Relaxed structures from a DFT study of interstitial H in amorphous Ga-Zn oxide (Ga:Zn = 1:1)

They can include metastable forms and reference structures, such as a clean host or a free molecule. Learned potentials proposed many of the starting structures, and made any amorphous part.

A periodic cell (Ga36HO90Zn36, charge +1), relaxed in r2SCAN:
163
Lattice="12.65 0 0 0 12.65 0 0 0 12.65" pbc="T T T"
O 5.365 3.486 0.11
O 7.915 7.188 0.077
O 7.215 10.036 0.197
Zn 10.69 0.147 0.391
O 10.216 9.231 0.364
O 5.689 0.527 0.468
Ga 6.57 8.344 0.602
O 11.205 6.584 0.698
Ga 4.001 12.416 0.669
Ga 9.278 3.149 0.79
Ga 3.909 4.293 0.914
O 4.276 10.596 0.939
Zn 7.118 11.901 0.947
O 10.698 1.963 1.042
Ga 6.188 2.196 1.128
O 2.588 2.992 1.117
Zn 9.564 7.51 1.066
O 1.127 5.831 1.334
Zn 11.767 9.823 1.252
O 1.053 10.611 1.307
O 7.912 2.268 1.752
O 9.682 4.595 1.852
Ga 12.015 5.574 2.005
O 11.333 11.759 1.953
O 3.989 5.679 2.09
Zn 2.807 9.986 2.078
O 3.375 0.287 2.34
O 0.6 1.149 2.318
O 6.185 8.322 2.411
Ga 2.367 1.803 2.5
Ga 11.701 2.23 2.51
Ga 2.334 6.419 2.544
Ga 0.452 11.964 2.459
O 5.286 2.456 2.752
O 12.362 3.91 2.81
O 2.344 8.235 2.785
O 6.489 11.909 2.874
Zn 5.496 6.59 2.977
O 9.119 7.247 2.98
Ga 8.627 5.382 3.112
O 11.649 9.212 3.118
Zn 5.435 10.125 3.072
O 6.77 5.124 3.181
Zn 5.108 0.55 3.323
Zn 10.377 11.064 3.462
O 8.807 10.084 3.603
Zn 8.511 1.911 3.666
O 11.839 6.451 3.679
Ga 10.655 7.863 3.904
Zn 7.716 8.522 3.94
Zn 0.769 9.167 3.865
Ga 6.062 3.604 4.013
O 3.689 10.273 3.992
O 1.016 11.201 4.03
O 9.073 0.131 4.104
O 10.655 2.2 4.076
O 2.278 2.449 4.192
O 2.007 5.623 4.194
Zn 1.063 3.893 4.272
Ga 7.719 11.436 4.319
Zn 3.351 8.441 4.622
O 9.269 4.853 4.723
O 6.475 9.931 4.717
Zn 10.963 4.106 4.765
O 4.652 6.967 4.783
O 7.322 2.726 4.991
O 4.368 0.683 5.128
O 4.627 3.81 5.185
Zn 0.482 6.455 5.249
O 11.135 11.606 5.209
Ga 10.573 0.779 5.337
Zn 3.541 5.418 5.368
O 7.549 7.33 5.441
O 1.541 8.25 5.378
Ga 3.597 2.323 5.476
Zn 3.405 11.525 5.472
Ga 0.329 11.791 5.647
O 12.563 4.422 5.726
O 10.586 8.381 5.676
O 12.496 1.008 5.953
O 7.318 12.045 6.102
Zn 8.418 5.762 6.17
Ga 5.945 6.941 6.162
Zn 5.691 0.322 6.512
Zn 6.231 10.035 6.549
Zn 10.752 10.159 6.56
O 1.948 12.233 6.611
O 9.623 1.229 6.854
Zn 7.18 3.239 6.921
O 6.579 5.313 7.005
O 0.118 10.42 7.023
O 4.693 11.231 7.026
O 2.627 2.491 7.084
Ga 1.212 1.259 7.179
O 3.144 5.587 7.224
O 12.525 6.838 7.179
Ga 10.752 7.371 7.24
Zn 0.93 8.565 7.181
O 9.833 5.842 7.409
O 5.182 8.099 7.364
Ga 8.562 12.449 7.406
O 5.979 1.87 7.571
Zn 12.578 4.853 7.59
O 9.49 10.931 7.726
Ga 2.981 4.047 8.246
Zn 3.486 7.243 8.182
O 6.999 9.871 8.258
Zn 10.052 2.224 8.492
O 10.314 8.605 8.509
Ga 1.048 11.288 8.467
O 8.459 3.45 8.674
O 2.113 8.468 8.654
O 0.573 0.484 8.783
Zn 5.939 5.378 8.834
Ga 8.708 9.547 8.844
Ga 4.466 11.096 8.84
O 11.348 3.758 8.852
O 1.286 4.21 8.866
O 7.882 0.259 9.072
Zn 9.791 4.969 9.086
Ga 5.985 8.502 9.136
Ga 6.293 1.16 9.233
O 4.52 4.125 9.222
O 2.701 11.517 9.298
O 4.907 6.916 9.63
O 5.032 12.613 9.726
O 10.483 0.947 9.848
O 7.673 8.055 9.834
O 0.29 10.275 9.809
O 4.857 9.714 9.979
Ga 0.045 3.737 10.145
Zn 11.229 9.47 10.056
Zn 3.241 0.516 10.26
Ga 12.185 0.728 10.366
O 7.085 5.24 10.44
Ga 1.343 8.622 10.35
O 9.432 10.354 10.439
O 6.314 2.44 10.545
Ga 7.802 3.527 10.457
H 2.543 10.583 10.505
Zn 9.126 12.427 10.476
O 9.867 6.155 10.635
O 3.187 2.348 10.7
Ga 4.673 3.371 10.92
O 12.279 8.032 10.915
Ga 8.119 6.681 10.955
O 0.304 2.233 11.123
O 2.361 7.31 11.248
O 12.621 5.105 11.338
Ga 4.111 6.751 11.28
O 2.365 10.01 11.328
Ga 11.451 6.515 11.519
O 9.051 3.235 11.676
Zn 4.261 9.655 11.843
O 12.117 12.227 11.792
O 3.567 5.034 11.854
Zn 1.927 2.097 12.149
Zn 1.59 5.781 12.106
Zn 1.134 11.36 12.102
O 2.589 0.131 12.187
Ga 8.943 10.244 12.234
O 5.011 7.922 12.377
O 8.891 12.122 12.498

A periodic cell (Ga36HO90Zn36, charge +1), relaxed in HSE06:
163
Lattice="12.65 0 0 0 12.65 0 0 0 12.65" pbc="T T T"
O 5.353 3.478 0.107
O 7.913 7.197 0.068
O 7.223 10.033 0.202
Zn 10.695 0.147 0.393
O 10.215 9.226 0.364
O 5.69 0.527 0.477
Ga 6.571 8.347 0.602
O 11.198 6.554 0.689
Ga 4.005 12.419 0.671
Ga 9.267 3.145 0.798
Ga 3.906 4.295 0.908
O 4.264 10.602 0.925
Zn 7.119 11.898 0.945
O 10.69 1.963 1.052
Ga 6.185 2.198 1.127
O 2.587 2.995 1.115
Zn 9.566 7.497 1.061
O 1.135 5.843 1.336
Zn 11.753 9.828 1.27
O 1.052 10.622 1.317
O 7.905 2.257 1.751
O 9.646 4.59 1.854
Ga 12.034 5.589 2.005
O 11.332 11.758 1.961
O 3.987 5.679 2.081
Zn 2.81 9.988 2.076
O 3.376 0.3 2.333
O 0.596 1.15 2.323
O 6.186 8.32 2.408
Ga 2.361 1.806 2.494
Ga 11.7 2.234 2.508
Ga 2.342 6.423 2.545
Ga 0.445 11.967 2.466
O 5.294 2.458 2.749
O 12.35 3.916 2.8
O 2.344 8.235 2.783
O 6.489 11.909 2.882
Zn 5.494 6.588 2.98
O 9.128 7.247 2.981
Ga 8.62 5.387 3.118
O 11.646 9.212 3.126
Zn 5.446 10.122 3.091
O 6.766 5.125 3.188
Zn 5.106 0.557 3.318
Zn 10.375 11.077 3.48
O 8.807 10.094 3.609
Zn 8.507 1.903 3.669
O 11.847 6.463 3.669
Ga 10.656 7.864 3.906
Zn 7.721 8.529 3.94
Zn 0.77 9.175 3.863
Ga 6.059 3.604 4.01
O 3.692 10.269 3.994
O 1.006 11.208 4.034
O 9.076 0.132 4.12
O 10.668 2.192 4.079
O 2.276 2.458 4.179
O 2.012 5.625 4.189
Zn 1.058 3.903 4.26
Ga 7.72 11.438 4.323
Zn 3.341 8.438 4.618
Zn 10.959 4.101 4.746
O 9.273 4.866 4.722
O 6.486 9.936 4.727
O 4.65 6.966 4.789
O 7.321 2.737 4.985
O 4.369 0.69 5.126
O 4.621 3.8 5.176
Zn 0.48 6.455 5.244
O 11.139 11.613 5.221
Ga 10.58 0.781 5.347
Zn 3.545 5.414 5.368
O 7.536 7.328 5.432
O 1.534 8.25 5.375
Ga 3.587 2.32 5.465
Zn 3.413 11.53 5.474
O 12.556 4.429 5.712
O 10.584 8.38 5.675
Ga 0.331 11.795 5.655
O 12.501 1.005 5.967
O 7.32 12.051 6.104
Zn 8.417 5.776 6.165
Ga 5.944 6.938 6.163
Zn 5.69 0.325 6.511
Zn 6.236 10.047 6.558
Zn 10.756 10.162 6.569
O 1.95 12.235 6.603
O 9.632 1.217 6.863
Zn 7.156 3.24 6.918
O 6.576 5.313 7.006
O 0.126 10.426 7.028
O 4.696 11.233 7.03
O 2.626 2.484 7.077
Ga 1.22 1.246 7.184
O 3.152 5.58 7.225
O 12.514 6.836 7.173
Ga 10.748 7.373 7.236
Zn 0.926 8.559 7.18
O 9.815 5.864 7.418
O 5.191 8.088 7.372
Ga 8.563 12.446 7.407
O 5.984 1.86 7.582
Zn 12.574 4.849 7.578
O 9.483 10.928 7.727
Ga 2.982 4.043 8.239
Zn 3.493 7.238 8.189
O 7.009 9.859 8.259
Zn 10.048 2.221 8.503
O 10.315 8.611 8.498
Ga 1.039 11.285 8.478
O 8.46 3.446 8.688
O 2.102 8.446 8.655
O 0.573 0.477 8.784
O 11.35 3.764 8.85
O 1.285 4.194 8.846
Zn 5.933 5.379 8.842
Ga 8.71 9.543 8.847
Ga 4.46 11.096 8.838
O 7.884 0.254 9.072
Zn 9.787 4.967 9.079
Ga 5.989 8.503 9.137
Ga 6.3 1.153 9.239
O 4.511 4.126 9.225
O 2.699 11.515 9.29
O 4.909 6.92 9.639
O 5.036 12.608 9.72
O 7.673 8.048 9.832
O 0.288 10.259 9.804
O 10.489 0.942 9.854
O 4.86 9.717 9.969
Ga 0.049 3.744 10.132
Zn 11.229 9.449 10.055
Zn 3.256 0.51 10.267
Ga 1.34 8.617 10.348
Ga 12.188 0.735 10.368
O 7.094 5.239 10.437
O 9.431 10.34 10.443
O 6.311 2.442 10.538
Ga 7.799 3.526 10.462
H 2.531 10.58 10.5
Zn 9.134 12.411 10.468
O 9.865 6.152 10.636
O 3.194 2.345 10.7
Ga 4.672 3.368 10.916
O 12.282 8.017 10.914
Ga 8.12 6.68 10.953
O 0.309 2.242 11.107
O 12.636 5.113 11.317
Ga 4.114 6.756 11.285
O 2.371 7.324 11.257
O 2.358 10.013 11.318
Ga 11.45 6.502 11.512
O 9.029 3.23 11.69
Zn 4.254 9.652 11.833
O 12.134 12.242 11.794
O 3.573 5.044 11.856
Zn 1.932 2.1 12.14
Zn 1.592 5.796 12.104
Zn 1.149 11.369 12.118
O 2.602 0.137 12.187
Ga 8.946 10.238 12.236
O 5.017 7.927 12.373
O 8.901 12.11 12.495

A periodic cell (Ga36HO90Zn36, charge -1), relaxed in r2SCAN:
163
Lattice="12.65 0 0 0 12.65 0 0 0 12.65" pbc="T T T"
O 5.418 3.479 0.123
O 7.852 7.227 0.063
O 7.196 10.063 0.209
Zn 10.674 0.155 0.41
O 10.164 9.24 0.377
O 5.662 0.519 0.517
Ga 6.478 8.394 0.584
Ga 4.006 12.178 0.627
O 11.159 6.597 0.69
Ga 9.27 3.184 0.822
Ga 3.947 4.259 0.92
O 10.684 1.989 1.043
Zn 7.089 11.914 0.964
O 2.568 3.033 1.118
Zn 9.505 7.514 1.062
Ga 6.171 2.16 1.162
Zn 2.575 9.449 1.185
O 1.099 5.862 1.29
Zn 11.694 9.866 1.259
O 0.896 10.57 1.252
O 4.248 10.455 1.38
O 7.905 2.304 1.769
O 9.685 4.62 1.899
Ga 11.982 5.587 1.988
O 11.31 11.834 2.006
O 3.973 5.661 2.076
O 3.406 0.297 2.282
O 0.621 1.167 2.275
O 6.169 8.255 2.387
Ga 0.484 11.971 2.396
Ga 2.405 1.79 2.466
Ga 11.72 2.223 2.497
Ga 2.315 6.39 2.53
O 2.352 8.219 2.683
O 5.242 2.507 2.755
O 12.36 3.921 2.785
O 6.608 12.111 2.885
Zn 5.479 6.562 2.952
O 9.119 7.277 2.989
O 11.681 9.241 3.139
Zn 5.104 10.148 3.101
O 6.775 5.122 3.197
Ga 8.623 5.42 3.153
Zn 5.075 0.542 3.287
Zn 10.437 11.064 3.527
Zn 8.492 1.864 3.642
O 11.787 6.447 3.665
O 8.859 10.079 3.672
Zn 7.636 8.57 3.831
Zn 0.914 9.294 3.754
Ga 10.66 7.918 3.912
Ga 6.052 3.605 4.019
O 0.991 11.282 4.021
O 9.139 0.142 4.134
O 10.69 2.221 4.074
O 2.281 2.446 4.166
O 1.984 5.602 4.178
Zn 1.045 3.869 4.259
Ga 7.73 11.458 4.263
O 3.627 10.187 4.387
O 6.411 10.01 4.559
Zn 10.956 4.122 4.726
O 4.604 6.898 4.749
Zn 3.31 8.38 4.682
O 9.271 4.901 4.768
O 7.337 2.73 4.968
O 4.389 0.709 5.127
O 4.622 3.813 5.21
Zn 0.436 6.465 5.209
Ga 10.601 0.803 5.346
O 1.445 8.216 5.315
O 11.163 11.618 5.283
Zn 3.491 5.391 5.388
O 7.484 7.363 5.357
Ga 3.583 2.32 5.465
Zn 3.413 11.563 5.608
O 12.553 4.439 5.712
O 10.612 8.391 5.707
Ga 0.361 11.824 5.674
O 12.503 1.05 5.981
Ga 5.906 6.92 6.106
O 7.364 12.027 6.075
Zn 8.429 5.894 6.167
Zn 6.205 10.053 6.42
Zn 5.767 0.376 6.461
Zn 10.805 10.168 6.612
O 1.95 12.296 6.649
O 9.627 1.261 6.853
Zn 7.231 3.292 6.883
O 6.594 5.329 6.984
O 4.798 11.31 7.033
O 2.617 2.518 7.077
O 0.173 10.445 7.101
Ga 1.2 1.283 7.24
O 12.556 6.82 7.204
Zn 0.97 8.57 7.151
O 3.126 5.609 7.252
Ga 10.807 7.396 7.276
O 5.131 8.082 7.284
Ga 8.589 12.451 7.386
O 6.056 1.917 7.534
O 9.776 5.947 7.467
Zn 12.616 4.848 7.583
O 9.566 10.986 7.782
O 7.138 9.697 8.026
Zn 3.462 7.29 8.225
Ga 2.987 4.052 8.251
Zn 10.055 2.247 8.485
O 10.427 8.669 8.53
Ga 1.097 11.291 8.556
O 8.479 3.483 8.685
O 2.108 8.568 8.664
O 0.519 0.481 8.807
O 11.347 3.793 8.844
Zn 5.935 5.35 8.811
Ga 8.773 9.549 8.828
Ga 4.44 11.157 8.806
O 1.284 4.154 8.869
Ga 6.042 8.481 8.993
O 7.893 0.249 9.051
Zn 9.794 5.001 9.102
Ga 6.327 1.201 9.197
O 4.52 4.091 9.23
O 2.727 11.573 9.321
O 4.963 6.91 9.577
O 5.059 0.024 9.651
O 7.699 8.107 9.839
O 4.877 9.672 9.753
O 10.46 1.02 9.886
O 0.39 10.351 10.004
Zn 11.296 9.511 10.127
Ga 0.028 3.739 10.156
Ga 12.161 0.746 10.401
O 7.102 5.272 10.415
Ga 1.443 8.639 10.444
O 9.454 10.362 10.446
Zn 3.333 0.406 10.47
O 6.349 2.461 10.533
Ga 7.819 3.561 10.471
Zn 9.137 12.436 10.468
O 9.872 6.207 10.637
O 3.237 2.284 10.806
Ga 4.686 3.353 10.947
O 2.366 7.067 10.944
O 12.323 8.041 10.929
Ga 8.114 6.722 10.952
O 0.297 2.248 11.143
Ga 4.148 6.764 11.231
O 12.602 5.101 11.35
Ga 11.466 6.542 11.522
Zn 4.283 9.859 11.601
O 9.064 3.34 11.708
O 2.32 9.619 11.836
H 4.585 11.467 11.762
O 12.062 12.226 11.796
O 3.651 5.035 11.864
Zn 1.114 11.234 11.903
Zn 1.631 5.716 12.076
Zn 1.908 2.021 12.195
Ga 8.912 10.265 12.23
O 2.447 0.076 12.288
O 4.941 8.054 12.278
O 8.878 12.141 12.484

A periodic cell (Ga36HO90Zn36, charge -1), relaxed in HSE06:
163
Lattice="12.65 0 0 0 12.65 0 0 0 12.65" pbc="T T T"
O 5.407 3.472 0.115
O 7.852 7.236 0.054
O 7.206 10.063 0.221
Zn 10.678 0.156 0.414
O 10.164 9.236 0.374
O 5.66 0.518 0.52
Ga 6.482 8.398 0.583
Ga 4.009 12.18 0.637
O 11.153 6.569 0.682
Ga 9.262 3.183 0.828
Ga 3.943 4.255 0.916
Zn 7.098 11.921 0.964
O 10.676 1.99 1.055
O 2.568 3.028 1.113
Zn 9.508 7.505 1.058
Ga 6.167 2.16 1.153
Zn 2.57 9.457 1.188
O 1.106 5.869 1.294
Zn 11.681 9.87 1.276
O 0.889 10.577 1.257
O 4.24 10.464 1.389
O 7.897 2.295 1.76
O 9.653 4.616 1.904
Ga 12 5.599 1.988
O 11.306 11.829 2.013
O 3.969 5.657 2.068
O 3.411 0.311 2.282
O 0.616 1.163 2.281
O 6.166 8.251 2.382
Ga 0.474 11.968 2.403
Ga 2.397 1.79 2.462
Ga 11.72 2.226 2.496
Ga 2.321 6.392 2.531
O 5.244 2.52 2.742
O 2.346 8.216 2.682
O 12.353 3.927 2.771
O 6.645 12.171 2.887
Zn 5.475 6.558 2.954
O 9.124 7.279 2.989
O 11.675 9.24 3.148
Zn 5.08 10.115 3.108
O 6.773 5.126 3.208
Ga 8.618 5.426 3.16
Zn 5.08 0.558 3.28
Zn 10.441 11.068 3.549
Zn 8.467 1.838 3.632
O 11.792 6.46 3.655
O 8.855 10.091 3.669
Zn 7.632 8.584 3.828
Zn 0.91 9.294 3.758
Ga 10.658 7.918 3.914
Ga 6.047 3.608 4.01
O 0.979 11.283 4.025
O 10.716 2.214 4.081
O 9.155 0.146 4.151
O 2.278 2.457 4.155
Zn 1.038 3.88 4.246
O 1.988 5.605 4.175
Ga 7.735 11.47 4.254
O 3.624 10.168 4.404
O 6.41 10.038 4.544
Zn 10.945 4.112 4.718
Zn 3.29 8.366 4.697
O 9.274 4.922 4.772
O 4.6 6.893 4.755
O 7.333 2.738 4.954
O 4.393 0.716 5.122
O 4.618 3.801 5.201
Zn 0.431 6.463 5.206
O 1.432 8.213 5.322
O 11.17 11.621 5.299
Ga 10.613 0.806 5.354
Zn 3.495 5.383 5.388
O 7.464 7.372 5.35
Ga 3.572 2.317 5.454
Zn 3.428 11.564 5.609
O 12.544 4.445 5.7
O 10.608 8.391 5.706
Ga 0.365 11.823 5.681
O 12.511 1.043 5.996
Ga 5.9 6.921 6.109
O 7.371 12.033 6.073
Zn 8.421 5.914 6.162
Zn 6.238 10.088 6.412
Zn 5.77 0.383 6.456
Zn 10.81 10.172 6.628
O 1.955 12.292 6.638
O 9.64 1.254 6.859
Zn 7.202 3.301 6.871
O 6.588 5.33 6.984
O 4.811 11.316 7.031
O 2.618 2.507 7.07
O 0.181 10.449 7.112
Ga 1.213 1.265 7.245
O 12.538 6.817 7.201
Zn 0.958 8.563 7.161
O 3.125 5.596 7.252
Ga 10.798 7.4 7.272
O 5.125 8.058 7.297
Ga 8.595 12.455 7.385
O 6.065 1.911 7.541
O 9.744 5.98 7.482
Zn 12.614 4.844 7.573
O 9.553 10.983 7.784
O 7.151 9.662 8.006
Ga 2.986 4.042 8.244
Zn 3.463 7.277 8.238
Zn 10.05 2.248 8.496
O 10.43 8.681 8.518
Ga 1.096 11.285 8.571
O 8.482 3.483 8.7
O 2.093 8.542 8.673
O 0.528 0.473 8.81
O 11.348 3.803 8.84
Zn 5.927 5.351 8.82
Ga 8.772 9.543 8.829
Ga 4.447 11.159 8.798
O 1.284 4.141 8.854
O 7.898 0.25 9.048
Ga 6.042 8.477 8.986
Zn 9.789 5.003 9.095
Ga 6.337 1.2 9.2
O 4.511 4.09 9.232
O 2.735 11.57 9.305
O 5.072 0.019 9.639
O 4.963 6.911 9.593
O 4.891 9.679 9.74
O 7.695 8.106 9.837
O 10.469 1.012 9.883
O 0.391 10.344 10.012
Ga 0.03 3.744 10.143
Zn 11.298 9.496 10.124
Ga 12.167 0.751 10.399
O 7.111 5.275 10.412
O 9.45 10.349 10.448
Zn 3.359 0.386 10.483
O 6.348 2.466 10.524
Ga 7.817 3.565 10.477
Ga 1.44 8.633 10.453
Zn 9.146 12.423 10.457
O 9.87 6.208 10.638
O 3.249 2.27 10.803
Ga 4.684 3.347 10.942
Ga 8.114 6.726 10.948
O 12.323 8.03 10.931
O 2.374 7.077 10.968
O 0.303 2.256 11.125
Ga 4.15 6.767 11.243
O 12.611 5.106 11.332
Ga 11.464 6.532 11.517
Zn 4.277 9.855 11.584
O 9.047 3.34 11.721
O 2.317 9.619 11.837
H 4.598 11.471 11.764
O 12.074 12.243 11.797
O 3.654 5.039 11.868
Zn 1.118 11.237 11.914
Zn 1.631 5.715 12.075
Zn 1.915 2.015 12.182
Ga 8.914 10.262 12.232
O 2.46 0.072 12.291
O 4.949 8.058 12.278
O 8.889 12.132 12.476

A periodic cell (Ga36HO90Zn36, charge +1), relaxed in r2SCAN:
163
Lattice="12.65 0 0 0 12.65 0 0 0 12.65" pbc="T T T"
O 5.383 3.467 0.106
O 7.868 7.211 0.078
O 7.165 10.043 0.133
Zn 10.673 0.147 0.404
O 10.163 9.237 0.38
O 5.628 0.509 0.466
Ga 6.5 8.366 0.578
O 11.157 6.577 0.718
Ga 3.946 12.353 0.7
Ga 9.256 3.148 0.801
Ga 3.939 4.264 0.932
O 4.282 10.544 0.902
Zn 7.063 11.887 0.921
O 10.687 1.975 1.039
Ga 6.167 2.159 1.131
O 2.586 2.996 1.108
Zn 9.517 7.517 1.085
Zn 2.579 9.518 1.213
O 1.129 5.886 1.289
Zn 11.691 9.882 1.258
O 0.916 10.614 1.262
O 7.895 2.237 1.744
O 9.641 4.581 1.88
Ga 12.031 5.602 2.004
O 11.314 11.829 1.993
O 3.999 5.668 2.084
O 3.359 0.304 2.348
O 0.603 1.177 2.297
O 6.146 8.341 2.39
Ga 0.47 11.984 2.43
Ga 2.363 1.821 2.506
Ga 11.701 2.244 2.499
Ga 2.349 6.425 2.517
O 5.261 2.478 2.745
O 2.4 8.261 2.664
O 12.367 3.931 2.793
O 6.475 11.925 2.856
Zn 5.498 6.601 2.962
O 9.127 7.258 3.007
Ga 8.623 5.394 3.146
O 11.69 9.241 3.127
Zn 5.293 10.155 3.072
O 6.765 5.139 3.209
Zn 5.086 0.553 3.319
Zn 10.415 11.081 3.502
O 8.848 10.085 3.591
Zn 8.503 1.905 3.653
O 11.833 6.464 3.677
Zn 0.901 9.282 3.747
Ga 10.682 7.908 3.904
Zn 7.701 8.543 3.893
Ga 6.051 3.609 4.012
O 1.004 11.27 4.033
O 9.09 0.14 4.104
O 10.671 2.223 4.08
O 2.267 2.478 4.196
O 2.008 5.645 4.164
O 3.725 10.292 4.196
Zn 1.051 3.921 4.269
Ga 7.728 11.435 4.265
Zn 3.389 8.484 4.598
O 6.492 9.946 4.663
Zn 10.966 4.131 4.762
O 9.257 4.85 4.757
O 4.647 6.962 4.77
O 7.303 2.707 4.982
O 4.383 0.729 5.133
O 4.625 3.828 5.198
Zn 0.489 6.5 5.223
Ga 10.575 0.804 5.341
O 1.545 8.266 5.305
O 11.148 11.627 5.259
Zn 3.532 5.428 5.351
O 7.566 7.37 5.436
Ga 3.585 2.346 5.479
Zn 3.429 11.57 5.548
O 12.565 4.496 5.724
O 10.648 8.395 5.697
Ga 0.346 11.832 5.662
O 12.485 1.044 5.998
Ga 5.96 6.956 6.127
O 7.351 12.042 6.078
Zn 8.459 5.832 6.188
Zn 5.765 0.4 6.453
Zn 6.285 10.112 6.498
Zn 10.761 10.172 6.568
O 1.95 12.281 6.623
O 9.609 1.257 6.849
Zn 7.204 3.265 6.903
O 6.604 5.333 6.995
O 4.782 11.315 7.041
O 2.625 2.5 7.097
Zn 0.937 8.631 7.089
O 0.154 10.452 7.101
Ga 1.206 1.278 7.217
O 3.066 5.555 7.209
O 12.611 6.902 7.236
Ga 10.822 7.404 7.273
O 5.164 8.078 7.344
O 9.891 5.881 7.413
Ga 8.577 12.457 7.399
O 6.002 1.903 7.584
Zn 12.616 4.877 7.595
O 9.512 10.95 7.74
Zn 3.571 7.115 8.169
O 7.031 9.849 8.214
Ga 2.972 4.022 8.266
Zn 10.052 2.252 8.477
O 10.371 8.642 8.533
Ga 1.068 11.326 8.542
O 2.233 8.549 8.637
O 8.465 3.486 8.673
O 0.577 0.495 8.834
O 11.349 3.777 8.843
Zn 5.978 5.339 8.825
H 2.8 9.331 8.76
Ga 8.737 9.559 8.848
Ga 4.538 11.178 8.832
O 1.279 4.19 8.891
O 7.881 0.247 9.064
Zn 9.798 4.995 9.085
Ga 6.012 8.491 9.076
Ga 6.308 1.172 9.236
O 4.508 4.141 9.238
O 2.751 11.484 9.258
O 4.958 6.899 9.611
O 10.467 0.98 9.842
O 7.686 8.073 9.829
O 5.082 12.619 9.815
O 4.793 9.674 9.858
O 0.409 10.257 9.938
Zn 11.267 9.492 10.1
Ga 0.018 3.732 10.156
Zn 3.242 0.445 10.306
Ga 12.154 0.756 10.402
O 7.089 5.249 10.448
O 9.457 10.365 10.442
O 6.332 2.458 10.537
Ga 7.819 3.543 10.465
Zn 9.125 12.447 10.483
O 9.855 6.173 10.639
Ga 1.351 8.611 10.583
O 3.204 2.3 10.709
Ga 4.675 3.345 10.926
O 2.337 7.064 10.915
Ga 8.107 6.699 10.965
O 12.262 8.019 10.959
O 0.298 2.242 11.151
Ga 4.12 6.71 11.242
O 12.583 5.082 11.365
Ga 11.426 6.497 11.551
O 9.066 3.254 11.681
Zn 4.268 9.722 11.701
O 2.284 9.632 11.847
O 12.081 12.207 11.775
O 3.588 5.01 11.874
Zn 1.118 11.256 11.935
Zn 1.612 5.685 12.066
O 2.545 0.061 12.185
Zn 1.935 2.053 12.155
Ga 8.911 10.252 12.224
O 4.941 7.936 12.333
O 8.867 12.128 12.489
